Crystal record: HgScAu2Si2 (P-6m2)

HgScAu2Si2 was derived from MgScAu2Si2 (P-6m2; itself a constructed crystal) by replacing Mg by Hg.

Structure relaxed by r2SCAN in our DFT code. Relaxed separately: the hybrid HSE06 (our DFT code), PBEsol (our DFT code) and the machine-learned potential PET-OMAD-S.

Computing times, on virtual CPUs of a shared AMD EPYC server
Method | k-points | One run
r2SCAN (our DFT code) | 10×10×5 | 41 s on 1 CPU
r2SCAN (VASP) | 10×10×5 | not given
PBEsol (our DFT code) | 10×10×5 | 24 s on 1 CPU
SCAN (GPAW) | 10×10×5 | not given
OFR2 (VASP) | 10×10×5 | not given
HSE06 (our DFT code) | 8×8×4 | 46 s on 4 CPUs
PET-OMAD-S | n/a | under 1 s on 1 CPU
One run is the wall time to compute the 6-atom cell from scratch, at fixed geometry with those k-points, plus any analysis of its bands, orbitals and charges, which differs between methods.

HSE06 tends to make a metal's bands too wide and its moments too large, so a GGA is often nearer to measurement. The density of states is a broadened average over interpolated bands, and can be 20% or more from the value at the Fermi level itself.

Property | Method and value
Formation energy (eV/atom) | r2SCAN gives −0.333, HSE06 gives −0.337, PBEsol gives −0.395, PET-OMAD-S gives −0.387
Volume per atom (Å³) | r2SCAN gives 18.48, HSE06 gives 18.33, PBEsol gives 17.86, PET-OMAD-S gives 17.82
Bulk modulus (GPa) | HSE06 gives 99, PBEsol gives 109, PET-OMAD-S gives 102
Density of states at E_F (states/eV per atom) | r2SCAN gives 0.30, HSE06 gives 0.26, PBEsol gives 0.31
Shear modulus (GPa) | PBEsol gives 41, PET-OMAD-S gives 38
Debye temperature from elasticity (K) | PBEsol gives 249, PET-OMAD-S gives 239
Highest phonon at Γ (cm⁻¹) | r2SCAN gives 330, HSE06 gives 327, PBEsol gives 336, PET-OMAD-S gives 323

It has no band gap in r2SCAN. It has none in HSE06 either.

At 0 K, r2SCAN finds no imaginary vibration at the zone centre.

The crystal is hexagonal (P-6m2). Its primitive cell in fractional coordinates:
a, b, c = 4.227, 4.227, 7.163 Å; α, β, γ = 90°, 90°, 120°
Hg 0 0 0.5
Si 0.6667 0.3333 0.1808
Si 0.6667 0.3333 0.8192
Sc 0 0 0
Au 0.3333 0.6667 0.2642
Au 0.3333 0.6667 0.7358